Relaxed surfaces of BeCu7 (P4/mmm)

Miller indices refer to the conventional cell with roughly a = 2.5 Å, c = 13.4 Å. A slab's termination, or an adsorbate's site, needn't be the most stable one. Unless it was free, the lattice is the bulk crystal's, which may come from another functional.

A (001) slab (1 Be and 7 Cu atoms), relaxed in RPBE with the first 4 atoms held:
8
Lattice="2.6146 0 0 0 2.6146 0 0 0 26.1246" pbc="T T F"
Cu 0 0 5.862
Cu 1.307 1.307 7.628
Cu 0 0 9.454
Cu 1.307 1.307 11.272
Cu 0 0 13.087
Cu 1.307 1.307 14.934
Be 0 0 16.432
Cu 1.307 1.307 17.824

A (001) slab with H added as an adsorbate (8 Be, 56 Cu and 1 H atoms), relaxed in RPBE with the first 32 atoms held:
65
Lattice="5.2292 5.2292 0 -5.2292 5.2292 0 0 0 26.1246" pbc="T T F"
Cu -1.307 1.307 5.801
Cu 1.307 1.307 5.801
Cu -3.922 3.922 5.801
Cu -1.307 3.922 5.801
Cu 1.307 3.922 5.801
Cu 3.922 3.922 5.801
Cu -1.307 6.537 5.801
Cu 1.307 6.537 5.801
Be 0 0 7.193
Be -2.615 2.615 7.193
Be 0 2.615 7.193
Be 2.615 2.615 7.193
Be -2.615 5.229 7.193
Be 0 5.229 7.193
Be 2.615 5.229 7.193
Be 0 7.844 7.193
Cu -1.307 1.307 8.69
Cu 1.307 1.307 8.69
Cu -3.922 3.922 8.69
Cu -1.307 3.922 8.69
Cu 1.307 3.922 8.69
Cu 3.922 3.922 8.69
Cu -1.307 6.537 8.69
Cu 1.307 6.537 8.69
Cu 0 0 10.537
Cu -2.615 2.615 10.537
Cu 0 2.615 10.537
Cu 2.615 2.615 10.537
Cu -2.615 5.229 10.537
Cu 0 5.229 10.537
Cu 2.615 5.229 10.537
Cu 0 7.844 10.537
Cu 1.301 1.307 12.347
Cu -3.922 3.922 12.348
Cu -1.307 3.916 12.347
Cu 1.307 3.922 12.348
Cu 3.922 3.928 12.347
Cu -1.307 6.537 12.341
Cu 1.314 6.537 12.347
Cu -1.307 1.307 12.359
Cu -2.627 2.627 14.166
Cu 0.012 2.627 14.166
Cu -5.217 5.217 14.166
Cu -2.612 5.232 14.156
Cu -0.002 5.232 14.156
Cu 2.602 5.217 14.166
Cu -2.612 7.841 14.156
Cu -0.002 7.841 14.156
Cu -1.307 1.307 15.915
Cu -3.922 3.922 16.017
Cu -1.307 3.926 15.975
Cu 1.307 3.922 16.017
Cu -3.918 6.537 15.975
Cu -1.307 6.537 15.98
Cu 1.303 6.537 15.975
Cu -1.307 9.147 15.975
Cu 2.615 2.615 17.745
Cu -2.615 5.229 17.745
Cu 0 5.229 17.745
Cu 0 7.844 17.745
Cu -0.017 0.017 17.778
Cu -2.598 2.598 17.778
Cu -0.017 2.598 17.778
Cu 2.632 5.246 17.778
H -1.307 1.307 18.313

A (001) slab with H added as an adsorbate (8 Be, 56 Cu and 1 H atoms), relaxed in RPBE with the first 32 atoms held:
65
Lattice="5.2292 5.2292 0 -5.2292 5.2292 0 0 0 26.1246" pbc="T T F"
Cu 0 0 5.862
Cu -2.615 2.615 5.862
Cu 0 2.615 5.862
Cu 2.615 2.615 5.862
Cu -2.615 5.229 5.862
Cu 0 5.229 5.862
Cu 2.615 5.229 5.862
Cu 0 7.844 5.862
Cu -1.307 1.307 7.628
Cu 1.307 1.307 7.628
Cu -3.922 3.922 7.628
Cu -1.307 3.922 7.628
Cu 1.307 3.922 7.628
Cu 3.922 3.922 7.628
Cu -1.307 6.537 7.628
Cu 1.307 6.537 7.628
Cu 0 0 9.454
Cu -2.615 2.615 9.454
Cu 0 2.615 9.454
Cu 2.615 2.615 9.454
Cu -2.615 5.229 9.454
Cu 0 5.229 9.454
Cu 2.615 5.229 9.454
Cu 0 7.844 9.454
Cu -1.307 1.307 11.272
Cu 1.307 1.307 11.272
Cu -3.922 3.922 11.272
Cu -1.307 3.922 11.272
Cu 1.307 3.922 11.272
Cu 3.922 3.922 11.272
Cu -1.307 6.537 11.272
Cu 1.307 6.537 11.272
Cu 0 0 13.086
Cu -2.615 2.615 13.082
Cu 0 2.605 13.083
Cu 2.615 2.615 13.082
Cu -2.624 5.229 13.083
Cu 0 5.229 13.07
Cu 2.624 5.229 13.083
Cu 0 7.853 13.083
Cu -1.307 3.923 14.909
Cu 1.307 3.923 14.909
Cu -1.307 6.536 14.909
Cu 1.307 6.536 14.909
Cu -1.308 1.308 14.952
Cu 1.308 1.308 14.952
Cu -3.921 3.921 14.952
Cu 3.921 3.921 14.952
Be 0 0 16.39
Be -2.615 2.615 16.422
Be 2.615 2.615 16.422
Be 0 2.653 16.403
Be -2.576 5.229 16.403
Be 0 5.229 16.398
Be 2.576 5.229 16.403
Be 0 7.806 16.403
Cu -1.325 1.325 17.797
Cu 1.325 1.325 17.797
Cu -3.904 3.904 17.797
Cu -1.302 3.927 17.817
Cu 1.302 3.927 17.817
Cu 3.904 3.904 17.797
Cu -1.302 6.531 17.817
Cu 1.302 6.531 17.817
H 0 0 18.183

A (001) slab with H added as an adsorbate (8 Be, 56 Cu and 1 H atoms), relaxed in RPBE with the first 32 atoms held:
65
Lattice="5.2292 5.2292 0 -5.2292 5.2292 0 0 0 26.1246" pbc="T T F"
Cu -1.307 1.307 5.801
Cu 1.307 1.307 5.801
Cu -3.922 3.922 5.801
Cu -1.307 3.922 5.801
Cu 1.307 3.922 5.801
Cu 3.922 3.922 5.801
Cu -1.307 6.537 5.801
Cu 1.307 6.537 5.801
Be 0 0 7.193
Be -2.615 2.615 7.193
Be 0 2.615 7.193
Be 2.615 2.615 7.193
Be -2.615 5.229 7.193
Be 0 5.229 7.193
Be 2.615 5.229 7.193
Be 0 7.844 7.193
Cu -1.307 1.307 8.69
Cu 1.307 1.307 8.69
Cu -3.922 3.922 8.69
Cu -1.307 3.922 8.69
Cu 1.307 3.922 8.69
Cu 3.922 3.922 8.69
Cu -1.307 6.537 8.69
Cu 1.307 6.537 8.69
Cu 0 0 10.537
Cu -2.615 2.615 10.537
Cu 0 2.615 10.537
Cu 2.615 2.615 10.537
Cu -2.615 5.229 10.537
Cu 0 5.229 10.537
Cu 2.615 5.229 10.537
Cu 0 7.844 10.537
Cu -3.921 3.922 12.348
Cu -1.31 3.922 12.342
Cu 1.31 3.922 12.342
Cu 3.921 3.922 12.348
Cu -3.925 6.531 12.344
Cu -1.304 6.542 12.344
Cu 1.304 6.542 12.344
Cu 3.925 6.531 12.344
Cu 0 0.002 14.162
Cu -2.607 2.607 14.154
Cu 0 2.615 14.155
Cu 2.607 2.607 14.154
Cu -2.607 5.237 14.154
Cu 0 5.229 14.155
Cu 2.607 5.237 14.154
Cu 0 7.842 14.162
Cu -3.908 3.922 15.951
Cu -1.307 3.922 15.967
Cu 1.307 3.922 15.967
Cu 3.908 3.922 15.951
Cu -3.934 6.517 15.989
Cu 3.934 6.517 15.989
Cu -1.295 6.556 15.989
Cu 1.295 6.556 15.989
Cu -2.587 2.609 17.732
Cu 0 2.612 17.731
Cu 2.587 2.609 17.732
Cu -2.587 5.234 17.732
Cu 0 5.232 17.731
Cu 2.587 5.234 17.732
Cu 0 7.87 17.809
Cu 0 10.432 17.809
H 0 9.151 18.858

A (001) slab with H added as an adsorbate (8 Be, 56 Cu and 1 H atoms), relaxed in RPBE with the first 32 atoms held:
65
Lattice="5.2292 5.2292 0 -5.2292 5.2292 0 0 0 26.1246" pbc="T T F"
Cu -1.307 1.307 5.801
Cu 1.307 1.307 5.801
Cu -3.922 3.922 5.801
Cu -1.307 3.922 5.801
Cu 1.307 3.922 5.801
Cu 3.922 3.922 5.801
Cu -1.307 6.537 5.801
Cu 1.307 6.537 5.801
Be 0 0 7.193
Be -2.615 2.615 7.193
Be 0 2.615 7.193
Be 2.615 2.615 7.193
Be -2.615 5.229 7.193
Be 0 5.229 7.193
Be 2.615 5.229 7.193
Be 0 7.844 7.193
Cu -1.307 1.307 8.69
Cu 1.307 1.307 8.69
Cu -3.922 3.922 8.69
Cu -1.307 3.922 8.69
Cu 1.307 3.922 8.69
Cu 3.922 3.922 8.69
Cu -1.307 6.537 8.69
Cu 1.307 6.537 8.69
Cu 0 0 10.537
Cu -2.615 2.615 10.537
Cu 0 2.615 10.537
Cu 2.615 2.615 10.537
Cu -2.615 5.229 10.537
Cu 0 5.229 10.537
Cu 2.615 5.229 10.537
Cu 0 7.844 10.537
Cu -1.305 1.305 12.348
Cu 1.305 1.305 12.348
Cu -3.924 3.924 12.348
Cu -1.307 3.922 12.343
Cu 1.307 3.922 12.343
Cu 3.924 3.924 12.348
Cu -1.307 6.536 12.343
Cu 1.307 6.536 12.343
Cu -2.615 2.615 14.147
Cu 2.615 2.615 14.147
Cu 0 0 14.16
Cu 0 2.625 14.156
Cu -2.604 5.229 14.156
Cu 0 5.229 14.165
Cu 2.604 5.229 14.156
Cu 0 7.833 14.156
Cu -1.303 1.303 15.959
Cu 1.303 1.303 15.959
Cu -3.926 3.926 15.959
Cu -1.31 3.919 15.991
Cu 1.31 3.919 15.991
Cu 3.926 3.926 15.959
Cu -1.31 6.539 15.991
Cu 1.31 6.539 15.991
Cu -2.615 2.615 17.728
Cu 2.615 2.615 17.728
Cu 0 5.229 17.748
Cu 0 0 17.783
Cu 0 2.606 17.755
Cu -2.624 5.229 17.755
Cu 2.624 5.229 17.755
Cu 0 7.853 17.755
H 0 0 19.307

A (001) slab with CO added as an adsorbate (8 Be, 1 C, 56 Cu and 1 O atoms), relaxed in RPBE with the first 32 atoms held:
66
Lattice="5.2292 5.2292 0 -5.2292 5.2292 0 0 0 26.1246" pbc="T T F"
Cu -1.307 1.307 5.801
Cu 1.307 1.307 5.801
Cu -3.922 3.922 5.801
Cu -1.307 3.922 5.801
Cu 1.307 3.922 5.801
Cu 3.922 3.922 5.801
Cu -1.307 6.537 5.801
Cu 1.307 6.537 5.801
Be 0 0 7.193
Be -2.615 2.615 7.193
Be 0 2.615 7.193
Be 2.615 2.615 7.193
Be -2.615 5.229 7.193
Be 0 5.229 7.193
Be 2.615 5.229 7.193
Be 0 7.844 7.193
Cu -1.307 1.307 8.69
Cu 1.307 1.307 8.69
Cu -3.922 3.922 8.69
Cu -1.307 3.922 8.69
Cu 1.307 3.922 8.69
Cu 3.922 3.922 8.69
Cu -1.307 6.537 8.69
Cu 1.307 6.537 8.69
Cu 0 0 10.537
Cu -2.615 2.615 10.537
Cu 0 2.615 10.537
Cu 2.615 2.615 10.537
Cu -2.615 5.229 10.537
Cu 0 5.229 10.537
Cu 2.615 5.229 10.537
Cu 0 7.844 10.537
Cu -3.924 3.926 12.344
Cu -1.305 3.918 12.344
Cu 1.306 3.918 12.344
Cu 3.924 3.926 12.344
Cu -1.306 6.537 12.347
Cu 1.307 6.537 12.347
Cu -3.919 6.537 12.356
Cu 3.919 6.537 12.356
Cu 0.001 2.617 14.158
Cu -2.6 5.218 14.159
Cu 0.001 5.228 14.165
Cu 2.602 5.218 14.159
Cu 0.001 7.845 14.165
Cu -2.6 7.855 14.159
Cu 2.602 7.855 14.159
Cu 0.001 10.456 14.158
Cu -3.912 6.537 15.947
Cu 3.913 6.537 15.947
Cu -3.937 3.949 15.998
Cu -1.29 3.894 15.998
Cu 1.292 3.894 15.998
Cu 3.939 3.95 15.998
Cu -1.303 6.537 15.977
Cu 1.305 6.537 15.978
Cu -2.587 5.221 17.734
Cu 2.59 5.222 17.734
Cu -2.587 7.852 17.734
Cu 2.59 7.851 17.734
Cu 0.001 0.014 17.849
Cu 0.001 2.6 17.849
Cu 0.001 5.225 17.751
Cu 0.001 7.848 17.751
C 0.006 1.307 19.375
O 0.007 1.307 20.544

A (001) slab with CO added as an adsorbate (8 Be, 1 C, 56 Cu and 1 O atoms), relaxed in RPBE with the first 32 atoms held:
66
Lattice="5.2292 5.2292 0 -5.2292 5.2292 0 0 0 26.1246" pbc="T T F"
Cu -1.307 1.307 5.801
Cu 1.307 1.307 5.801
Cu -3.922 3.922 5.801
Cu -1.307 3.922 5.801
Cu 1.307 3.922 5.801
Cu 3.922 3.922 5.801
Cu -1.307 6.537 5.801
Cu 1.307 6.537 5.801
Be 0 0 7.193
Be -2.615 2.615 7.193
Be 0 2.615 7.193
Be 2.615 2.615 7.193
Be -2.615 5.229 7.193
Be 0 5.229 7.193
Be 2.615 5.229 7.193
Be 0 7.844 7.193
Cu -1.307 1.307 8.69
Cu 1.307 1.307 8.69
Cu -3.922 3.922 8.69
Cu -1.307 3.922 8.69
Cu 1.307 3.922 8.69
Cu 3.922 3.922 8.69
Cu -1.307 6.537 8.69
Cu 1.307 6.537 8.69
Cu 0 0 10.537
Cu -2.615 2.615 10.537
Cu 0 2.615 10.537
Cu 2.615 2.615 10.537
Cu -2.615 5.229 10.537
Cu 0 5.229 10.537
Cu 2.615 5.229 10.537
Cu 0 7.844 10.537
Cu -1.307 1.307 12.349
Cu 1.307 1.307 12.349
Cu -3.923 3.923 12.349
Cu -1.308 3.921 12.342
Cu 1.308 3.921 12.342
Cu 3.923 3.923 12.349
Cu -1.308 6.538 12.342
Cu 1.308 6.538 12.342
Cu 0 0.001 14.157
Cu -2.615 2.615 14.162
Cu 0 2.614 14.154
Cu 2.615 2.615 14.162
Cu -2.615 5.23 14.154
Cu 0 5.23 14.154
Cu 2.615 5.23 14.154
Cu 0 7.845 14.154
Cu -1.29 1.291 15.993
Cu 1.29 1.291 15.993
Cu -3.94 3.941 15.994
Cu -1.311 3.919 15.964
Cu 1.311 3.919 15.964
Cu 3.94 3.94 15.994
Cu -1.311 6.54 15.964
Cu 1.311 6.54 15.964
Cu -2.615 2.615 17.72
Cu 2.615 2.615 17.72
Cu 0 2.653 17.735
Cu -2.578 5.23 17.735
Cu 0 5.23 17.729
Cu 2.577 5.23 17.735
Cu 0 7.808 17.736
Cu -5.229 5.228 17.891
C -0.004 0.036 19.753
O -0.007 0.064 20.906

A (001) slab with CO added as an adsorbate (8 Be, 1 C, 56 Cu and 1 O atoms), relaxed in RPBE with the first 32 atoms held:
66
Lattice="5.2292 5.2292 0 -5.2292 5.2292 0 0 0 26.1246" pbc="T T F"
Cu -1.307 1.307 5.801
Cu 1.307 1.307 5.801
Cu -3.922 3.922 5.801
Cu -1.307 3.922 5.801
Cu 1.307 3.922 5.801
Cu 3.922 3.922 5.801
Cu -1.307 6.537 5.801
Cu 1.307 6.537 5.801
Be 0 0 7.193
Be -2.615 2.615 7.193
Be 0 2.615 7.193
Be 2.615 2.615 7.193
Be -2.615 5.229 7.193
Be 0 5.229 7.193
Be 2.615 5.229 7.193
Be 0 7.844 7.193
Cu -1.307 1.307 8.69
Cu 1.307 1.307 8.69
Cu -3.922 3.922 8.69
Cu -1.307 3.922 8.69
Cu 1.307 3.922 8.69
Cu 3.922 3.922 8.69
Cu -1.307 6.537 8.69
Cu 1.307 6.537 8.69
Cu 0 0 10.537
Cu -2.615 2.615 10.537
Cu 0 2.615 10.537
Cu 2.615 2.615 10.537
Cu -2.615 5.229 10.537
Cu 0 5.229 10.537
Cu 2.615 5.229 10.537
Cu 0 7.844 10.537
Cu -3.922 3.922 12.343
Cu 1.307 3.922 12.343
Cu -1.307 6.537 12.349
Cu -1.307 1.308 12.364
Cu 1.303 1.308 12.354
Cu -1.307 3.919 12.354
Cu 3.922 3.926 12.354
Cu 1.311 6.537 12.354
Cu -2.633 2.634 14.162
Cu 0.018 2.634 14.162
Cu -5.211 5.212 14.162
Cu -2.613 5.232 14.171
Cu -0.002 5.232 14.171
Cu 2.596 5.212 14.162
Cu -2.613 7.843 14.171
Cu -0.002 7.843 14.171
Cu -1.307 1.309 15.866
Cu 1.297 1.309 15.995
Cu -3.922 3.923 16.026
Cu -1.307 3.913 15.996
Cu 1.307 3.923 16.026
Cu 3.922 3.933 15.995
Cu -1.307 6.538 15.984
Cu 1.317 6.538 15.995
Cu -0.022 0.023 17.81
Cu -2.594 2.595 17.81
Cu -0.021 2.595 17.81
Cu -2.613 5.233 17.754
Cu -0.002 5.232 17.754
Cu 2.636 5.252 17.81
Cu -2.613 7.844 17.754
Cu -0.002 7.844 17.754
C -1.308 1.308 18.992
O -1.308 1.309 20.188

A (104) slab (5 Be and 35 Cu atoms), relaxed in RPBE:
40
Lattice="2.6146 0 0 0 17.3299 0 0 0 22.824" pbc="T T F"
Cu 1.307 0.36 7.091
Cu 0 2.617 7.158
Cu 1.307 4.855 7.24
Cu 0 7.09 7.303
Be 0 15.733 7.255
Cu 1.307 9.331 7.372
Cu 0 11.566 7.398
Cu 1.307 13.814 7.37
Cu 0 1.038 9.211
Cu 1.307 16.124 9.159
Cu 1.307 3.273 9.28
Be 0 14.191 9.27
Cu 0 5.515 9.357
Cu 1.307 7.759 9.417
Cu 0 10.006 9.492
Cu 1.307 12.261 9.513
Cu 1.307 14.516 11.195
Cu 1.307 1.689 11.339
Cu 0 16.782 11.284
Cu 0 3.931 11.412
Be 0 12.596 11.412
Cu 1.307 6.174 11.485
Cu 0 8.41 11.54
Cu 1.307 10.676 11.629
Cu 1.307 12.932 13.311
Cu 0 15.187 13.332
Cu 1.307 0.104 13.407
Cu 0 2.348 13.467
Cu 1.307 4.59 13.544
Cu 0 6.824 13.613
Be 0 11.002 13.554
Cu 1.307 9.069 13.665
Cu 0 13.627 15.426
Cu 0 0.772 15.521
Cu 1.307 11.379 15.454
Cu 1.307 15.861 15.452
Cu 1.307 3.008 15.584
Be 0 9.46 15.569
Cu 0 5.246 15.666
Cu 1.307 7.502 15.733

A (104) slab with H added as an adsorbate (15 Be, 105 Cu and 1 H atoms), relaxed in RPBE with the first 72 atoms held:
121
Lattice="7.8438 0 0 0 17.3299 0 0 0 22.824" pbc="T T F"
Cu 1.307 0.36 5.841
Cu 3.922 0.36 5.841
Cu 6.537 0.36 5.841
Cu 0 2.617 5.908
Cu 2.615 2.617 5.908
Cu 5.229 2.617 5.908
Cu 1.307 4.855 5.99
Cu 3.922 4.855 5.99
Cu 6.537 4.855 5.99
Be 0 15.733 6.005
Be 2.615 15.733 6.005
Be 5.229 15.733 6.005
Cu 0 7.09 6.053
Cu 2.615 7.09 6.053
Cu 5.229 7.09 6.053
Cu 1.307 9.331 6.122
Cu 3.922 9.331 6.122
Cu 6.537 9.331 6.122
Cu 0 11.566 6.148
Cu 2.615 11.566 6.148
Cu 5.229 11.566 6.148
Cu 1.307 13.814 6.12
Cu 3.922 13.814 6.12
Cu 6.537 13.814 6.12
Cu 1.307 16.124 7.909
Cu 3.922 16.124 7.909
Cu 6.537 16.124 7.909
Cu 0 1.038 7.961
Cu 2.615 1.038 7.961
Cu 5.229 1.038 7.961
Cu 1.307 3.273 8.03
Cu 3.922 3.273 8.03
Cu 6.537 3.273 8.03
Be 0 14.191 8.02
Be 2.615 14.191 8.02
Be 5.229 14.191 8.02
Cu 0 5.515 8.107
Cu 2.615 5.515 8.107
Cu 5.229 5.515 8.107
Cu 1.307 7.759 8.167
Cu 3.922 7.759 8.167
Cu 6.537 7.759 8.167
Cu 0 10.006 8.242
Cu 2.615 10.006 8.242
Cu 5.229 10.006 8.242
Cu 1.307 12.261 8.263
Cu 3.922 12.261 8.263
Cu 6.537 12.261 8.263
Cu 1.307 14.516 9.945
Cu 3.922 14.516 9.945
Cu 6.537 14.516 9.945
Cu 0 16.782 10.034
Cu 2.615 16.782 10.034
Cu 5.229 16.782 10.034
Cu 1.307 1.689 10.089
Cu 3.922 1.689 10.089
Cu 6.537 1.689 10.089
Cu 0 3.931 10.162
Cu 2.615 3.931 10.162
Cu 5.229 3.931 10.162
Cu 1.307 6.174 10.235
Cu 3.922 6.174 10.235
Cu 6.537 6.174 10.235
Be 0 12.596 10.162
Be 2.615 12.596 10.162
Be 5.229 12.596 10.162
Cu 0 8.41 10.29
Cu 2.615 8.41 10.29
Cu 5.229 8.41 10.29
Cu 1.307 10.676 10.379
Cu 3.922 10.676 10.379
Cu 6.537 10.676 10.379
Cu 1.306 12.935 12.062
Cu 3.922 12.946 12.06
Cu 6.537 12.935 12.062
Cu 0 15.191 12.086
Cu 2.613 15.194 12.084
Cu 5.231 15.194 12.084
Cu 1.307 0.107 12.158
Cu 3.922 0.107 12.158
Cu 6.537 0.107 12.158
Cu 0 2.352 12.219
Cu 2.616 2.351 12.218
Cu 5.228 2.351 12.218
Cu 1.309 4.592 12.288
Cu 3.922 4.597 12.288
Cu 6.535 4.592 12.288
Be 0 11 12.311
Be 2.622 11.013 12.295
Be 5.222 11.013 12.295
Cu 0 6.826 12.359
Cu 2.596 6.833 12.382
Cu 5.248 6.833 12.382
Cu 1.302 9.075 12.427
Cu 3.922 9.064 12.38
Cu 6.542 9.075 12.427
Cu 1.31 11.365 14.195
Cu 3.922 11.402 14.199
Cu 6.534 11.365 14.195
Cu 0 13.62 14.178
Cu 2.61 13.629 14.176
Cu 5.233 13.629 14.176
Cu 1.306 15.86 14.208
Cu 3.922 15.858 14.206
Cu 6.538 15.86 14.208
Cu 0 0.769 14.275
Cu 2.616 0.769 14.273
Cu 5.228 0.769 14.273
Cu 1.31 2.998 14.339
Cu 3.922 3.009 14.336
Cu 6.533 2.998 14.339
Be 2.664 9.47 14.293
Be 5.18 9.47 14.293
Cu 0 5.216 14.396
Cu 2.612 5.241 14.413
Cu 5.232 5.241 14.413
Be 0 9.43 14.381
Cu 1.325 7.501 14.529
Cu 3.922 7.503 14.478
Cu 6.519 7.501 14.529
H 0 8.24 15.416

A (104) slab with H added as an adsorbate (15 Be, 105 Cu and 1 H atoms), relaxed in RPBE with the first 72 atoms held:
121
Lattice="7.8438 0 0 0 17.3299 0 0 0 22.824" pbc="T T F"
Cu 1.307 0.36 5.841
Cu 3.922 0.36 5.841
Cu 6.537 0.36 5.841
Cu 0 2.617 5.908
Cu 2.615 2.617 5.908
Cu 5.229 2.617 5.908
Cu 1.307 4.855 5.99
Cu 3.922 4.855 5.99
Cu 6.537 4.855 5.99
Be 0 15.733 6.005
Be 2.615 15.733 6.005
Be 5.229 15.733 6.005
Cu 0 7.09 6.053
Cu 2.615 7.09 6.053
Cu 5.229 7.09 6.053
Cu 1.307 9.331 6.122
Cu 3.922 9.331 6.122
Cu 6.537 9.331 6.122
Cu 0 11.566 6.148
Cu 2.615 11.566 6.148
Cu 5.229 11.566 6.148
Cu 1.307 13.814 6.12
Cu 3.922 13.814 6.12
Cu 6.537 13.814 6.12
Cu 1.307 16.124 7.909
Cu 3.922 16.124 7.909
Cu 6.537 16.124 7.909
Cu 0 1.038 7.961
Cu 2.615 1.038 7.961
Cu 5.229 1.038 7.961
Cu 1.307 3.273 8.03
Cu 3.922 3.273 8.03
Cu 6.537 3.273 8.03
Be 0 14.191 8.02
Be 2.615 14.191 8.02
Be 5.229 14.191 8.02
Cu 0 5.515 8.107
Cu 2.615 5.515 8.107
Cu 5.229 5.515 8.107
Cu 1.307 7.759 8.167
Cu 3.922 7.759 8.167
Cu 6.537 7.759 8.167
Cu 0 10.006 8.242
Cu 2.615 10.006 8.242
Cu 5.229 10.006 8.242
Cu 1.307 12.261 8.263
Cu 3.922 12.261 8.263
Cu 6.537 12.261 8.263
Cu 1.307 14.516 9.945
Cu 3.922 14.516 9.945
Cu 6.537 14.516 9.945
Cu 0 16.782 10.034
Cu 2.615 16.782 10.034
Cu 5.229 16.782 10.034
Cu 1.307 1.689 10.089
Cu 3.922 1.689 10.089
Cu 6.537 1.689 10.089
Cu 0 3.931 10.162
Cu 2.615 3.931 10.162
Cu 5.229 3.931 10.162
Cu 1.307 6.174 10.235
Cu 3.922 6.174 10.235
Cu 6.537 6.174 10.235
Be 0 12.596 10.162
Be 2.615 12.596 10.162
Be 5.229 12.596 10.162
Cu 0 8.41 10.29
Cu 2.615 8.41 10.29
Cu 5.229 8.41 10.29
Cu 1.307 10.676 10.379
Cu 3.922 10.676 10.379
Cu 6.537 10.676 10.379
Cu 1.307 12.926 12.073
Cu 3.922 12.932 12.053
Cu 6.537 12.926 12.073
Cu 0 15.195 12.076
Cu 2.615 15.19 12.081
Cu 5.229 15.19 12.081
Cu 1.308 0.109 12.155
Cu 3.922 0.109 12.155
Cu 6.536 0.109 12.155
Cu 0 2.351 12.217
Cu 2.615 2.353 12.216
Cu 5.229 2.353 12.216
Be 0 11.009 12.249
Cu 1.306 4.592 12.291
Cu 3.922 4.595 12.291
Cu 6.537 4.592 12.291
Be 2.609 10.999 12.334
Be 5.235 10.999 12.334
Cu 0 6.823 12.359
Cu 2.608 6.823 12.358
Cu 5.236 6.823 12.358
Cu 1.294 9.082 12.446
Cu 3.922 9.05 12.38
Cu 6.549 9.082 12.446
Cu 1.318 11.356 14.224
Cu 3.922 11.388 14.224
Cu 6.526 11.356 14.224
Cu 2.615 13.63 14.173
Cu 5.229 13.63 14.173
Cu 0 13.654 14.155
Cu 1.308 15.869 14.201
Cu 3.922 15.862 14.198
Cu 6.536 15.869 14.201
Cu 0 0.774 14.271
Cu 2.615 0.777 14.268
Cu 5.229 0.777 14.268
Cu 1.307 3.004 14.339
Cu 3.922 3.007 14.337
Cu 6.537 3.004 14.339
Be 2.674 9.429 14.301
Be 5.17 9.429 14.301
Cu 0 5.24 14.414
Cu 2.612 5.235 14.413
Cu 5.232 5.235 14.413
Be 0 9.451 14.396
Cu 1.309 7.497 14.485
Cu 3.922 7.472 14.472
Cu 6.534 7.497 14.485
H 0 10.785 15.25

A (104) slab with H added as an adsorbate (15 Be, 105 Cu and 1 H atoms), relaxed in RPBE with the first 72 atoms held:
121
Lattice="7.8438 0 0 0 17.3299 0 0 0 22.824" pbc="T T F"
Cu 1.307 0.36 5.841
Cu 3.922 0.36 5.841
Cu 6.537 0.36 5.841
Cu 0 2.617 5.908
Cu 2.615 2.617 5.908
Cu 5.229 2.617 5.908
Cu 1.307 4.855 5.99
Cu 3.922 4.855 5.99
Cu 6.537 4.855 5.99
Be 0 15.733 6.005
Be 2.615 15.733 6.005
Be 5.229 15.733 6.005
Cu 0 7.09 6.053
Cu 2.615 7.09 6.053
Cu 5.229 7.09 6.053
Cu 1.307 9.331 6.122
Cu 3.922 9.331 6.122
Cu 6.537 9.331 6.122
Cu 0 11.566 6.148
Cu 2.615 11.566 6.148
Cu 5.229 11.566 6.148
Cu 1.307 13.814 6.12
Cu 3.922 13.814 6.12
Cu 6.537 13.814 6.12
Cu 1.307 16.124 7.909
Cu 3.922 16.124 7.909
Cu 6.537 16.124 7.909
Cu 0 1.038 7.961
Cu 2.615 1.038 7.961
Cu 5.229 1.038 7.961
Cu 1.307 3.273 8.03
Cu 3.922 3.273 8.03
Cu 6.537 3.273 8.03
Be 0 14.191 8.02
Be 2.615 14.191 8.02
Be 5.229 14.191 8.02
Cu 0 5.515 8.107
Cu 2.615 5.515 8.107
Cu 5.229 5.515 8.107
Cu 1.307 7.759 8.167
Cu 3.922 7.759 8.167
Cu 6.537 7.759 8.167
Cu 0 10.006 8.242
Cu 2.615 10.006 8.242
Cu 5.229 10.006 8.242
Cu 1.307 12.261 8.263
Cu 3.922 12.261 8.263
Cu 6.537 12.261 8.263
Cu 1.307 14.516 9.945
Cu 3.922 14.516 9.945
Cu 6.537 14.516 9.945
Cu 0 16.782 10.034
Cu 2.615 16.782 10.034
Cu 5.229 16.782 10.034
Cu 1.307 1.689 10.089
Cu 3.922 1.689 10.089
Cu 6.537 1.689 10.089
Cu 0 3.931 10.162
Cu 2.615 3.931 10.162
Cu 5.229 3.931 10.162
Cu 1.307 6.174 10.235
Cu 3.922 6.174 10.235
Cu 6.537 6.174 10.235
Be 0 12.596 10.162
Be 2.615 12.596 10.162
Be 5.229 12.596 10.162
Cu 0 8.41 10.29
Cu 2.615 8.41 10.29
Cu 5.229 8.41 10.29
Cu 1.307 10.676 10.379
Cu 3.922 10.676 10.379
Cu 6.537 10.676 10.379
Cu 1.307 12.948 12.052
Cu 3.918 12.924 12.063
Cu 6.54 12.924 12.063
Cu 2.617 15.192 12.083
Cu 5.229 15.185 12.082
Cu 7.842 15.192 12.083
Cu 1.307 0.107 12.156
Cu 3.922 0.106 12.156
Cu 6.536 0.106 12.156
Cu 0 2.349 12.217
Cu 2.614 2.349 12.217
Cu 5.229 2.348 12.217
Cu 1.307 4.588 12.288
Cu 3.921 4.588 12.287
Cu 6.538 4.588 12.287
Cu 5.229 6.819 12.345
Be 0.019 10.993 12.32
Be 2.596 10.993 12.32
Be 5.229 10.996 12.296
Cu 0.006 6.826 12.375
Cu 2.608 6.826 12.375
Cu 1.307 9.057 12.361
Cu 3.905 9.067 12.451
Cu 6.553 9.067 12.451
Cu 3.915 11.361 14.202
Cu 6.543 11.361 14.202
Cu 1.307 11.453 14.198
Cu 2.624 13.644 14.175
Cu 5.229 13.616 14.171
Cu 7.834 13.644 14.175
Cu 1.307 15.866 14.205
Cu 3.927 15.863 14.205
Cu 6.531 15.863 14.205
Cu 2.616 0.769 14.271
Cu 5.229 0.774 14.27
Cu 7.843 0.769 14.271
Cu 1.307 2.999 14.337
Cu 3.92 3.003 14.335
Cu 6.539 3.003 14.335
Be 5.229 9.454 14.338
Cu 0 5.233 14.413
Cu 2.614 5.233 14.413
Cu 5.229 5.231 14.407
Be 0.08 9.454 14.359
Be 2.534 9.454 14.359
Cu 1.307 7.456 14.513
Cu 3.94 7.485 14.471
Cu 6.519 7.485 14.471
H 1.307 8.987 15.322
